Relaxed structures from a DFT study of an adlayer of CHC on Si-terminated hexagonal MoSi2(10-11)

They can include metastable forms and reference structures, such as a clean host or a free molecule. Learned potentials proposed many of the starting structures, and made any amorphous part.

A slab (C2HMo18Si42), relaxed in rev-vdW-DF2 with the first 27 atoms held:
63
Lattice="10.3614 0 0 -1.1248 10.3002 0 0 0 25" pbc="T T F"
Si 4.466 0.665 6
Si 9.451 2.389 6.018
Si 7.545 4.098 6
Si 2.169 5.822 6.018
Si 0.262 7.532 6
Si 5.248 9.255 6.018
Si 1.502 1.751 6.596
Si 4.58 5.184 6.596
Si 7.659 8.617 6.596
Si 7.383 1.099 7.139
Mo 5.476 2.832 7.148
Si 0.1 4.532 7.139
Mo 8.555 6.265 7.148
Si 3.179 7.965 7.139
Mo 1.273 9.699 7.148
Mo 9.818 0.487 7.717
Mo 2.536 3.92 7.717
Mo 5.614 7.354 7.717
Si 3.408 1.566 8.296
Mo 8.417 3.292 8.287
Si 6.487 4.999 8.296
Mo 1.134 6.726 8.287
Si -0.796 8.433 8.296
Mo 4.213 10.159 8.287
Si 0.491 2.657 8.839
Si 3.57 6.09 8.839
Si 6.649 9.524 8.839
Si 1.391 0.374 9.386
Si 6.359 2.1 9.416
Si 4.484 3.8 9.358
Si 9.433 5.536 9.418
Si 7.545 7.235 9.352
Si 2.146 8.991 9.434
Si 8.747 1.48 10.055
Si 1.459 4.919 10.116
Si 4.537 8.337 10.086
Mo 2.353 2.569 10.487
Mo 5.394 5.986 10.517
Mo 8.516 9.426 10.469
Si 4.289 0.811 10.6
Si 7.363 4.267 10.583
Si 0.062 7.678 10.612
Mo 6.713 0.166 11.145
Mo 2.469 7.07 11.126
Mo 9.799 3.609 11.206
Mo 5.306 3.021 11.603
Mo 8.321 6.499 11.588
Mo 1.076 9.943 11.639
Si 3.424 4.597 11.75
Si 6.507 8.158 11.747
Si 0.212 1.174 11.785
Si 7.69 2.371 12.236
Si 0.203 5.758 12.346
Si 3.522 9.226 12.297
Si 3.346 1.735 12.829
Si 6.395 5.156 12.806
Si 9.324 8.599 12.834
Si 1.323 3.059 12.875
Si 7.559 10.261 12.865
C 2.935 5.859 13.019
Si 4.513 6.895 12.963
C 1.665 6.422 13.26
H 1.569 7.262 13.96

A slab (C2HMo18Si42), relaxed in rev-vdW-DF2 with the first 27 atoms held:
63
Lattice="10.3614 0 0 -1.1248 10.3002 0 0 0 25" pbc="T T F"
Si 4.466 0.665 6
Si 9.451 2.389 6.018
Si 7.545 4.098 6
Si 2.169 5.822 6.018
Si 0.262 7.532 6
Si 5.248 9.255 6.018
Si 1.502 1.751 6.596
Si 4.58 5.184 6.596
Si 7.659 8.617 6.596
Si 7.383 1.099 7.139
Mo 5.476 2.832 7.148
Si 0.1 4.532 7.139
Mo 8.555 6.265 7.148
Si 3.179 7.965 7.139
Mo 1.273 9.699 7.148
Mo 9.818 0.487 7.717
Mo 2.536 3.92 7.717
Mo 5.614 7.354 7.717
Si 3.408 1.566 8.296
Mo 8.417 3.292 8.287
Si 6.487 4.999 8.296
Mo 1.134 6.726 8.287
Si -0.796 8.433 8.296
Mo 4.213 10.159 8.287
Si 0.491 2.657 8.839
Si 3.57 6.09 8.839
Si 6.649 9.524 8.839
Si 1.404 0.364 9.365
Si 6.351 2.116 9.426
Si 4.465 3.802 9.376
Si 9.432 5.543 9.436
Si 7.547 7.228 9.387
Si 2.163 8.974 9.419
Si 8.74 1.461 10.008
Si 4.558 8.328 10.045
Si 1.488 4.918 10.091
Mo 5.448 5.975 10.47
Mo 8.506 9.432 10.479
Si 4.277 0.832 10.574
Mo 2.289 2.55 10.566
Si 0.083 7.698 10.586
Si 7.374 4.236 10.665
Mo 9.816 3.618 11.134
Mo 2.517 7.064 11.125
Mo 6.711 0.153 11.156
Mo 5.272 3.046 11.624
Mo 8.362 6.506 11.646
Mo 1.069 9.909 11.624
Si 0.256 1.174 11.716
Si 3.46 4.743 11.82
Si 6.388 8.042 11.8
Si 3.48 9.239 12.216
Si 7.565 2.205 12.311
Si 0.449 5.884 12.268
Si 3.329 1.691 12.801
Si 6.272 5.187 12.846
Si -0.927 8.638 12.83
C 9.378 2.14 12.888
Si 1.458 3.623 12.903
Si 4.505 6.856 12.864
Si 7.475 10.074 12.852
C -0.285 3.217 13.472
H 9.579 3.919 14.154

A slab (C4H2Mo18Si42), relaxed in rev-vdW-DF2 with the first 27 atoms held:
66
Lattice="10.3614 0 0 -1.1248 10.3002 0 0 0 25" pbc="T T F"
Si 4.466 0.665 6
Si 9.451 2.389 6.018
Si 7.545 4.098 6
Si 2.169 5.822 6.018
Si 0.262 7.532 6
Si 5.248 9.255 6.018
Si 1.502 1.751 6.596
Si 4.58 5.184 6.596
Si 7.659 8.617 6.596
Si 7.383 1.099 7.139
Mo 5.476 2.832 7.148
Si 0.1 4.532 7.139
Mo 8.555 6.265 7.148
Si 3.179 7.965 7.139
Mo 1.273 9.699 7.148
Mo 9.818 0.487 7.717
Mo 2.536 3.92 7.717
Mo 5.614 7.354 7.717
Si 3.408 1.566 8.296
Mo 8.417 3.292 8.287
Si 6.487 4.999 8.296
Mo 1.134 6.726 8.287
Si -0.796 8.433 8.296
Mo 4.213 10.159 8.287
Si 0.491 2.657 8.839
Si 3.57 6.09 8.839
Si 6.649 9.524 8.839
Si 1.411 0.346 9.333
Si 6.341 2.121 9.423
Si 4.482 3.808 9.354
Si 9.426 5.56 9.406
Si 7.561 7.232 9.368
Si 2.154 8.95 9.414
Si 8.694 1.468 10.096
Si 1.437 4.91 10.052
Si 4.537 8.344 10.116
Mo 2.322 2.556 10.511
Mo 5.446 5.995 10.489
Mo 8.477 9.443 10.54
Si 4.266 0.809 10.591
Si 7.364 4.236 10.614
Si 0.089 7.689 10.61
Mo 6.654 0.197 11.11
Mo 9.773 3.616 11.073
Mo 2.532 7.009 11.189
Si 0.397 1.23 11.603
Mo 5.249 3.092 11.619
Si 3.34 4.644 11.65
Mo 8.405 6.462 11.614
Mo 1.077 9.901 11.585
Si 6.491 8.017 11.744
Si 7.562 2.341 12.298
Si 0.442 5.738 12.282
Si 3.316 9.162 12.326
Si 3.242 1.728 12.793
Si 6.419 5.176 12.847
C 10.045 2.321 12.926
Si 4.382 6.446 12.904
Si -0.837 8.56 12.863
Si 1.196 3.415 13.034
C 6.042 9.295 13.028
Si 7.681 10.164 13.046
C 4.762 9.836 13.262
C 8.838 1.747 13.606
H 5.762 0.37 13.963
H 8.694 1.93 14.681

A slab (C4H2Mo18Si42), relaxed in rev-vdW-DF2 with the first 27 atoms held:
66
Lattice="10.3614 0 0 -1.1248 10.3002 0 0 0 25" pbc="T T F"
Si 4.466 0.665 6
Si 9.451 2.389 6.018
Si 7.545 4.098 6
Si 2.169 5.822 6.018
Si 0.262 7.532 6
Si 5.248 9.255 6.018
Si 1.502 1.751 6.596
Si 4.58 5.184 6.596
Si 7.659 8.617 6.596
Si 7.383 1.099 7.139
Mo 5.476 2.832 7.148
Si 0.1 4.532 7.139
Mo 8.555 6.265 7.148
Si 3.179 7.965 7.139
Mo 1.273 9.699 7.148
Mo 9.818 0.487 7.717
Mo 2.536 3.92 7.717
Mo 5.614 7.354 7.717
Si 3.408 1.566 8.296
Mo 8.417 3.292 8.287
Si 6.487 4.999 8.296
Mo 1.134 6.726 8.287
Si -0.796 8.433 8.296
Mo 4.213 10.159 8.287
Si 0.491 2.657 8.839
Si 3.57 6.09 8.839
Si 6.649 9.524 8.839
Si 1.394 0.364 9.35
Si 6.344 2.116 9.424
Si 4.47 3.804 9.356
Si 9.433 5.55 9.42
Si 7.566 7.23 9.358
Si 2.148 8.969 9.416
Si 8.718 1.474 10.12
Si 1.438 4.907 10.059
Si 4.535 8.364 10.107
Mo 2.329 2.56 10.507
Mo 5.439 6 10.465
Mo 8.484 9.413 10.518
Si 4.274 0.817 10.613
Si 7.36 4.235 10.591
Si 0.09 7.685 10.595
Mo 9.761 3.625 11.118
Mo 6.686 0.204 11.19
Mo 2.532 7.036 11.167
Mo 5.259 3.096 11.601
Mo 8.407 6.458 11.611
Mo 1.058 9.918 11.583
Si 3.334 4.648 11.688
Si 6.482 7.989 11.71
Si 0.322 1.185 11.754
Si 0.472 5.803 12.292
Si 7.534 2.345 12.373
Si 3.268 9.17 12.356
Si 3.273 1.725 12.813
Si 6.376 5.196 12.805
Si -0.825 8.578 12.844
Si 4.37 6.502 12.885
C -0.115 2.48 13.022
Si 1.486 3.463 13.004
C 5.977 9.157 13.029
Si 7.605 10.087 13.023
C 8.989 3.071 13.265
C 4.737 9.777 13.287
H 5.793 0.29 14.02
H 8.907 3.92 13.953

A slab (C6H3Mo18Si42), relaxed in rev-vdW-DF2 with the first 27 atoms held:
69
Lattice="10.3614 0 0 -1.1248 10.3002 0 0 0 25" pbc="T T F"
Si 4.466 0.665 6
Si 9.451 2.389 6.018
Si 7.545 4.098 6
Si 2.169 5.822 6.018
Si 0.262 7.532 6
Si 5.248 9.255 6.018
Si 1.502 1.751 6.596
Si 4.58 5.184 6.596
Si 7.659 8.617 6.596
Si 7.383 1.099 7.139
Mo 5.476 2.832 7.148
Si 0.1 4.532 7.139
Mo 8.555 6.265 7.148
Si 3.179 7.965 7.139
Mo 1.273 9.699 7.148
Mo 9.818 0.487 7.717
Mo 2.536 3.92 7.717
Mo 5.614 7.354 7.717
Si 3.408 1.566 8.296
Mo 8.417 3.292 8.287
Si 6.487 4.999 8.296
Mo 1.134 6.726 8.287
Si -0.796 8.433 8.296
Mo 4.213 10.159 8.287
Si 0.491 2.657 8.839
Si 3.57 6.09 8.839
Si 6.649 9.524 8.839
Si 1.412 0.345 9.343
Si 4.497 3.787 9.334
Si 6.351 2.105 9.42
Si 9.42 5.552 9.41
Si 7.559 7.236 9.362
Si 2.153 8.968 9.406
Si 8.694 1.463 10.093
Si 1.421 4.921 10.081
Si 4.521 8.342 10.115
Mo 2.304 2.579 10.534
Mo 5.399 5.977 10.531
Mo 8.488 9.439 10.548
Si 4.273 0.8 10.598
Si 7.364 4.242 10.607
Si 0.071 7.679 10.621
Mo 6.67 0.183 11.096
Mo 9.781 3.594 11.059
Mo 2.504 7.039 11.107
Si 0.375 1.217 11.598
Mo 5.284 3.034 11.592
Si 3.436 4.643 11.587
Mo 8.345 6.479 11.604
Mo 1.096 9.899 11.591
Si 6.455 8.039 11.754
Si 7.593 2.337 12.287
Si 0.276 5.75 12.3
Si 3.345 9.136 12.383
Si 3.297 1.689 12.805
Si 6.385 5.159 12.834
Si -0.839 8.559 12.886
C 10.074 2.339 12.954
Si 1.296 3.274 13.009
C 2.732 5.634 12.965
C 6.059 9.341 13.035
Si 4.271 6.66 13.095
Si 7.715 10.164 13.072
C 4.792 9.916 13.256
C 8.856 1.75 13.613
C 1.498 5.124 13.63
H 5.801 0.471 13.931
H 8.683 1.931 14.683
H 1.348 5.293 14.706

A slab (C6H3Mo18Si42), relaxed in rev-vdW-DF2 with the first 27 atoms held:
69
Lattice="10.3614 0 0 -1.1248 10.3002 0 0 0 25" pbc="T T F"
Si 4.466 0.665 6
Si 9.451 2.389 6.018
Si 7.545 4.098 6
Si 2.169 5.822 6.018
Si 0.262 7.532 6
Si 5.248 9.255 6.018
Si 1.502 1.751 6.596
Si 4.58 5.184 6.596
Si 7.659 8.617 6.596
Si 7.383 1.099 7.139
Mo 5.476 2.832 7.148
Si 0.1 4.532 7.139
Mo 8.555 6.265 7.148
Si 3.179 7.965 7.139
Mo 1.273 9.699 7.148
Mo 9.818 0.487 7.717
Mo 2.536 3.92 7.717
Mo 5.614 7.354 7.717
Si 3.408 1.566 8.296
Mo 8.417 3.292 8.287
Si 6.487 4.999 8.296
Mo 1.134 6.726 8.287
Si -0.796 8.433 8.296
Mo 4.213 10.159 8.287
Si 0.491 2.657 8.839
Si 3.57 6.09 8.839
Si 6.649 9.524 8.839
Si 1.414 0.343 9.328
Si 4.488 3.802 9.347
Si 6.343 2.112 9.421
Si 9.429 5.553 9.41
Si 7.555 7.229 9.357
Si 2.152 8.967 9.421
Si 8.689 1.474 10.082
Si 1.442 4.926 10.094
Si 4.51 8.335 10.108
Mo 2.323 2.547 10.502
Mo 5.42 5.979 10.519
Mo 8.481 9.447 10.527
Si 4.278 0.808 10.586
Si 7.369 4.241 10.608
Si 0.075 7.679 10.608
Mo 6.671 0.178 11.106
Mo 9.803 3.621 11.103
Mo 2.495 7.056 11.176
Si 0.358 1.225 11.554
Mo 5.278 3.045 11.594
Mo 8.358 6.489 11.593
Mo 1.085 9.919 11.583
Si 3.372 4.574 11.703
Si 6.454 8.034 11.736
Si 7.584 2.328 12.307
Si 0.226 5.714 12.377
Si 3.349 9.207 12.358
Si 3.303 1.743 12.81
Si -0.859 8.555 12.839
C 10.039 2.24 12.946
Si 6.466 5.138 12.858
C 2.919 5.76 13.029
Si 4.556 6.658 13.008
C 6.049 9.324 13.034
Si 1.248 3.196 13.056
Si 7.695 10.152 13.054
C 1.687 6.398 13.283
C 4.797 9.926 13.268
C 8.829 1.703 13.636
H 5.831 0.475 13.956
H 1.622 7.223 14.001
H 8.693 1.888 14.711

A slab (C6H3Mo18Si42), relaxed in rev-vdW-DF2 with the first 27 atoms held:
69
Lattice="10.3614 0 0 -1.1248 10.3002 0 0 0 25" pbc="T T F"
Si 4.466 0.665 6
Si 9.451 2.389 6.018
Si 7.545 4.098 6
Si 2.169 5.822 6.018
Si 0.262 7.532 6
Si 5.248 9.255 6.018
Si 1.502 1.751 6.596
Si 4.58 5.184 6.596
Si 7.659 8.617 6.596
Si 7.383 1.099 7.139
Mo 5.476 2.832 7.148
Si 0.1 4.532 7.139
Mo 8.555 6.265 7.148
Si 3.179 7.965 7.139
Mo 1.273 9.699 7.148
Mo 9.818 0.487 7.717
Mo 2.536 3.92 7.717
Mo 5.614 7.354 7.717
Si 3.408 1.566 8.296
Mo 8.417 3.292 8.287
Si 6.487 4.999 8.296
Mo 1.134 6.726 8.287
Si -0.796 8.433 8.296
Mo 4.213 10.159 8.287
Si 0.491 2.657 8.839
Si 3.57 6.09 8.839
Si 6.649 9.524 8.839
Si 1.413 0.354 9.347
Si 4.492 3.788 9.347
Si 7.571 7.221 9.347
Si 6.347 2.101 9.406
Si 9.427 5.534 9.407
Si 2.144 8.969 9.407
Si 8.704 1.474 10.091
Si 1.422 4.907 10.091
Si 4.5 8.34 10.09
Si 4.273 0.806 10.61
Mo 2.303 2.572 10.563
Si 7.352 4.238 10.609
Mo 5.382 6.005 10.564
Si 0.069 7.672 10.607
Mo 8.461 9.438 10.564
Mo 6.696 0.154 11.069
Mo 9.775 3.587 11.068
Mo 2.492 7.021 11.068
Si 0.361 1.21 11.627
Mo 5.276 3.02 11.595
Si 3.44 4.643 11.628
Mo 8.356 6.453 11.595
Si 6.519 8.076 11.627
Mo 1.073 9.887 11.595
Si 7.566 2.317 12.285
Si 0.285 5.752 12.285
Si 3.364 9.184 12.284
Si 3.323 1.673 12.843
Si 6.404 5.105 12.843
Si -0.878 8.538 12.841
C 10.062 2.308 12.991
Si 1.281 3.289 13.013
C 2.78 5.741 12.992
Si 4.361 6.722 13.011
C 5.859 9.173 12.992
Si 7.438 10.156 13.01
C 8.81 1.757 13.62
C 1.528 5.19 13.62
C 4.607 8.622 13.62
H 8.627 1.905 14.693
H 1.345 5.338 14.693
H 4.423 8.771 14.692

A slab (C6H3Mo18Si42), relaxed in rev-vdW-DF2 with the first 27 atoms held:
69
Lattice="10.3614 0 0 -1.1248 10.3002 0 0 0 25" pbc="T T F"
Si 4.466 0.665 6
Si 9.451 2.389 6.018
Si 7.545 4.098 6
Si 2.169 5.822 6.018
Si 0.262 7.532 6
Si 5.248 9.255 6.018
Si 1.502 1.751 6.596
Si 4.58 5.184 6.596
Si 7.659 8.617 6.596
Si 7.383 1.099 7.139
Mo 5.476 2.832 7.148
Si 0.1 4.532 7.139
Mo 8.555 6.265 7.148
Si 3.179 7.965 7.139
Mo 1.273 9.699 7.148
Mo 9.818 0.487 7.717
Mo 2.536 3.92 7.717
Mo 5.614 7.354 7.717
Si 3.408 1.566 8.296
Mo 8.417 3.292 8.287
Si 6.487 4.999 8.296
Mo 1.134 6.726 8.287
Si -0.796 8.433 8.296
Mo 4.213 10.159 8.287
Si 0.491 2.657 8.839
Si 3.57 6.09 8.839
Si 6.649 9.524 8.839
Si 1.402 0.358 9.312
Si 6.352 2.121 9.417
Si 4.477 3.807 9.359
Si 9.419 5.55 9.388
Si 7.539 7.234 9.375
Si 2.166 8.963 9.406
Si 1.422 4.924 10.029
Si 8.71 1.447 10.083
Si 4.526 8.337 10.181
Mo 2.323 2.574 10.52
Si 7.364 4.217 10.541
Si 0.019 7.674 10.543
Si 4.291 0.844 10.589
Mo 5.413 5.974 10.557
Mo 8.503 9.42 10.571
Mo 6.669 0.225 11.108
Mo 9.773 3.596 11.059
Mo 2.389 7.128 11.221
Si 0.399 1.226 11.622
Mo 5.254 3.112 11.625
Si 3.289 4.697 11.627
Mo 8.406 6.442 11.61
Mo 1.132 9.952 11.574
Si 6.457 7.984 11.781
Si 0.402 5.663 12.244
Si 7.585 2.35 12.293
Si 3.37 9.248 12.335
Si 3.229 1.791 12.821
Si 6.713 4.992 12.845
C 10.043 2.318 12.934
C 1.777 8.232 12.862
Si 1.196 3.413 13.047
Si 9.268 8.346 13.023
C 6.069 9.3 13.032
Si 7.717 10.141 13.146
Si 4.546 5.7 13.263
C 4.81 9.871 13.29
C 0.672 8.779 13.54
C 8.841 1.729 13.627
H 5.832 0.41 13.988
H 0.807 9.337 14.474
H 8.669 1.976 14.684

A slab (C10H5Mo18Si42), relaxed in rev-vdW-DF2 with the first 27 atoms held:
75
Lattice="10.3614 0 0 -1.1248 10.3002 0 0 0 25" pbc="T T F"
Si 4.466 0.665 6
Si 9.451 2.389 6.018
Si 7.545 4.098 6
Si 2.169 5.822 6.018
Si 0.262 7.532 6
Si 5.248 9.255 6.018
Si 1.502 1.751 6.596
Si 4.58 5.184 6.596
Si 7.659 8.617 6.596
Si 7.383 1.099 7.139
Mo 5.476 2.832 7.148
Si 0.1 4.532 7.139
Mo 8.555 6.265 7.148
Si 3.179 7.965 7.139
Mo 1.273 9.699 7.148
Mo 9.818 0.487 7.717
Mo 2.536 3.92 7.717
Mo 5.614 7.354 7.717
Si 3.408 1.566 8.296
Mo 8.417 3.292 8.287
Si 6.487 4.999 8.296
Mo 1.134 6.726 8.287
Si -0.796 8.433 8.296
Mo 4.213 10.159 8.287
Si 0.491 2.657 8.839
Si 3.57 6.09 8.839
Si 6.649 9.524 8.839
Si 1.41 0.351 9.318
Si 6.38 2.08 9.345
Si 4.486 3.78 9.31
Si 9.418 5.542 9.405
Si 7.548 7.234 9.365
Si 2.145 8.973 9.397
Si 8.743 1.433 10.055
Si 1.434 4.947 10.089
Si 4.485 8.339 10.151
Mo 2.35 2.579 10.543
Si 4.294 0.758 10.609
Si 7.359 4.247 10.615
Mo 5.345 5.947 10.608
Si -0.003 7.674 10.578
Mo 8.51 9.408 10.572
Mo 9.803 3.59 11.037
Mo 6.684 0.23 11.059
Mo 2.374 7.141 11.239
Si 0.364 1.206 11.622
Mo 5.334 2.973 11.571
Si 3.429 4.656 11.602
Mo 8.294 6.459 11.635
Mo 1.137 9.962 11.6
Si 6.435 8.096 11.737
Si 7.7 2.306 12.172
Si 0.238 5.768 12.296
Si 3.388 9.027 12.648
Si 3.147 1.83 12.905
C 10.061 2.327 12.971
Si 1.199 3.367 13.01
Si 6.313 5.309 12.95
C 2.734 5.615 12.996
C 1.736 8.364 13.003
C 6.067 9.418 13.011
Si 9.166 8.331 13.071
Si 4.225 6.7 13.213
Si 7.731 10.162 13.212
C 4.821 10.022 13.25
C 4.394 3.131 13.388
C 8.826 1.753 13.635
C 1.458 5.166 13.649
C 0.541 8.829 13.57
C 5.634 3.668 13.74
H 5.848 0.578 13.927
H 6.271 3.209 14.511
H 0.607 9.455 14.473
H 8.599 2.044 14.671
H 1.297 5.373 14.715

A slab (C10H5Mo18Si42), relaxed in rev-vdW-DF2 with the first 27 atoms held:
75
Lattice="10.3614 0 0 -1.1248 10.3002 0 0 0 25" pbc="T T F"
Si 4.466 0.665 6
Si 9.451 2.389 6.018
Si 7.545 4.098 6
Si 2.169 5.822 6.018
Si 0.262 7.532 6
Si 5.248 9.255 6.018
Si 1.502 1.751 6.596
Si 4.58 5.184 6.596
Si 7.659 8.617 6.596
Si 7.383 1.099 7.139
Mo 5.476 2.832 7.148
Si 0.1 4.532 7.139
Mo 8.555 6.265 7.148
Si 3.179 7.965 7.139
Mo 1.273 9.699 7.148
Mo 9.818 0.487 7.717
Mo 2.536 3.92 7.717
Mo 5.614 7.354 7.717
Si 3.408 1.566 8.296
Mo 8.417 3.292 8.287
Si 6.487 4.999 8.296
Mo 1.134 6.726 8.287
Si -0.796 8.433 8.296
Mo 4.213 10.159 8.287
Si 0.491 2.657 8.839
Si 3.57 6.09 8.839
Si 6.649 9.524 8.839
Si 1.407 0.368 9.303
Si 4.497 3.785 9.321
Si 6.37 2.109 9.393
Si 9.415 5.545 9.419
Si 7.535 7.244 9.364
Si 2.142 8.972 9.394
Si 8.714 1.454 10.092
Si 1.45 4.925 10.079
Si 4.486 8.352 10.162
Mo 2.325 2.565 10.507
Mo 8.513 9.414 10.543
Si 4.284 0.757 10.629
Si 7.353 4.243 10.628
Mo 5.389 5.983 10.571
Si 0.015 7.67 10.565
Mo 9.808 3.587 11.039
Mo 6.688 0.227 11.089
Mo 2.394 7.123 11.244
Mo 5.267 2.983 11.547
Si 0.37 1.239 11.623
Si 3.428 4.605 11.613
Mo 1.108 9.951 11.565
Mo 8.353 6.509 11.711
Si 6.433 8.119 11.748
Si 0.314 5.721 12.248
Si 7.598 2.356 12.259
Si 3.374 9.096 12.597
Si 3.233 1.775 12.845
Si 5.885 4.896 12.918
Si 9.229 8.538 12.927
C 10.066 2.375 12.967
C 2.731 5.615 12.966
C 1.751 8.358 12.972
Si 1.317 3.244 13.139
C 6.069 9.427 13.052
Si 4.237 6.703 13.227
C 4.815 10.009 13.293
Si 7.696 10.24 13.257
C 1.475 5.121 13.639
C 7.427 5.522 13.609
C 0.578 8.85 13.566
C 8.827 1.829 13.652
H 5.826 0.578 13.949
C 8.44 6.191 13.993
H 0.659 9.475 14.466
H 8.627 2.124 14.693
H 1.307 5.381 14.694
H 9.037 6.471 14.855

A slab (C10H5Mo18Si42), relaxed in rev-vdW-DF2 with the first 27 atoms held:
75
Lattice="10.3614 0 0 -1.1248 10.3002 0 0 0 25" pbc="T T F"
Si 4.466 0.665 6
Si 9.451 2.389 6.018
Si 7.545 4.098 6
Si 2.169 5.822 6.018
Si 0.262 7.532 6
Si 5.248 9.255 6.018
Si 1.502 1.751 6.596
Si 4.58 5.184 6.596
Si 7.659 8.617 6.596
Si 7.383 1.099 7.139
Mo 5.476 2.832 7.148
Si 0.1 4.532 7.139
Mo 8.555 6.265 7.148
Si 3.179 7.965 7.139
Mo 1.273 9.699 7.148
Mo 9.818 0.487 7.717
Mo 2.536 3.92 7.717
Mo 5.614 7.354 7.717
Si 3.408 1.566 8.296
Mo 8.417 3.292 8.287
Si 6.487 4.999 8.296
Mo 1.134 6.726 8.287
Si -0.796 8.433 8.296
Mo 4.213 10.159 8.287
Si 0.491 2.657 8.839
Si 3.57 6.09 8.839
Si 6.649 9.524 8.839
Si 1.398 0.356 9.342
Si 4.466 3.8 9.313
Si 7.563 7.247 9.301
Si 6.333 2.089 9.377
Si 9.425 5.542 9.38
Si 2.149 8.956 9.396
Si 1.407 4.891 10.133
Si 4.522 8.35 10.117
Si 8.678 1.488 10.161
Si 4.177 0.784 10.549
Si 7.28 4.233 10.521
Mo 2.291 2.56 10.595
Mo 5.425 5.995 10.561
Si 0.076 7.689 10.606
Mo 8.448 9.45 10.561
Mo 2.511 7.009 11.083
Mo 6.55 0.259 11.228
Mo 9.624 3.702 11.252
Si 0.359 1.205 11.636
Mo 5.309 3.075 11.576
Si 3.419 4.634 11.644
Mo 8.408 6.499 11.567
Si 6.536 8.082 11.634
Mo 1.064 9.868 11.592
Si 0.37 5.819 12.333
Si 3.344 9.167 12.308
Si 7.586 2.337 12.403
C 5.835 1.333 12.792
C 8.852 4.764 12.779
Si -0.908 8.633 12.896
C 10.107 2.253 13.017
Si 6.053 5.015 13
C 2.779 5.73 13.011
C 5.894 9.099 13.024
Si 2.982 1.446 13.079
Si 1.373 3.184 13.225
Si 4.353 6.708 13.151
Si 7.525 10.04 13.183
C 4.784 1.872 13.537
C 7.857 5.381 13.536
C 8.854 1.684 13.672
C 1.539 5.131 13.673
C 4.609 8.588 13.657
H 4.962 2.431 14.464
H 8.05 5.886 14.488
H 8.704 1.861 14.749
H 1.357 5.36 14.735
H 4.404 8.838 14.709

A slab (C12H6Mo18Si42), relaxed in rev-vdW-DF2 with the first 27 atoms held:
78
Lattice="10.3614 0 0 -1.1248 10.3002 0 0 0 25" pbc="T T F"
Si 4.466 0.665 6
Si 9.451 2.389 6.018
Si 7.545 4.098 6
Si 2.169 5.822 6.018
Si 0.262 7.532 6
Si 5.248 9.255 6.018
Si 1.502 1.751 6.596
Si 4.58 5.184 6.596
Si 7.659 8.617 6.596
Si 7.383 1.099 7.139
Mo 5.476 2.832 7.148
Si 0.1 4.532 7.139
Mo 8.555 6.265 7.148
Si 3.179 7.965 7.139
Mo 1.273 9.699 7.148
Mo 9.818 0.487 7.717
Mo 2.536 3.92 7.717
Mo 5.614 7.354 7.717
Si 3.408 1.566 8.296
Mo 8.417 3.292 8.287
Si 6.487 4.999 8.296
Mo 1.134 6.726 8.287
Si -0.796 8.433 8.296
Mo 4.213 10.159 8.287
Si 0.491 2.657 8.839
Si 3.57 6.09 8.839
Si 6.649 9.524 8.839
Si 1.413 0.349 9.304
Si 4.496 3.78 9.322
Si 6.376 2.091 9.361
Si 9.411 5.548 9.411
Si 7.543 7.242 9.353
Si 2.16 8.967 9.382
Si 1.444 4.922 10.047
Si 8.738 1.434 10.052
Si 4.506 8.332 10.155
Mo 2.345 2.565 10.533
Mo 8.518 9.396 10.536
Si 4.291 0.744 10.604
Mo 5.379 5.943 10.631
Si 0.033 7.67 10.55
Si 7.366 4.265 10.663
Mo 9.811 3.583 11.023
Mo 6.684 0.23 11.063
Mo 2.412 7.12 11.238
Si 0.338 1.183 11.61
Mo 5.294 2.951 11.616
Si 3.394 4.669 11.571
Mo 1.122 9.932 11.584
Mo 8.385 6.521 11.678
Si 6.449 8.119 11.725
Si 7.683 2.305 12.176
Si 0.316 5.745 12.224
Si 3.385 9.069 12.588
Si 3.013 1.67 12.858
Si 9.236 8.544 12.916
C 10.04 2.307 12.961
Si 1.185 3.338 12.987
C 2.723 5.58 13.016
C 1.766 8.337 12.992
C 6.074 9.415 13.03
Si 5.842 5.08 13.083
C 4.822 10.012 13.256
Si 7.698 10.201 13.328
C 4.293 2.786 13.443
Si 4.085 6.767 13.434
C 1.435 5.12 13.644
C 7.499 5.549 13.616
C 0.583 8.806 13.58
C 8.802 1.793 13.664
H 5.839 0.559 13.942
C 5.375 3.47 13.928
C 8.537 6.195 13.96
H 0.656 9.41 14.496
H 8.585 2.158 14.678
H 6.076 3.067 14.676
H 1.255 5.337 14.706
H 9.191 6.451 14.788
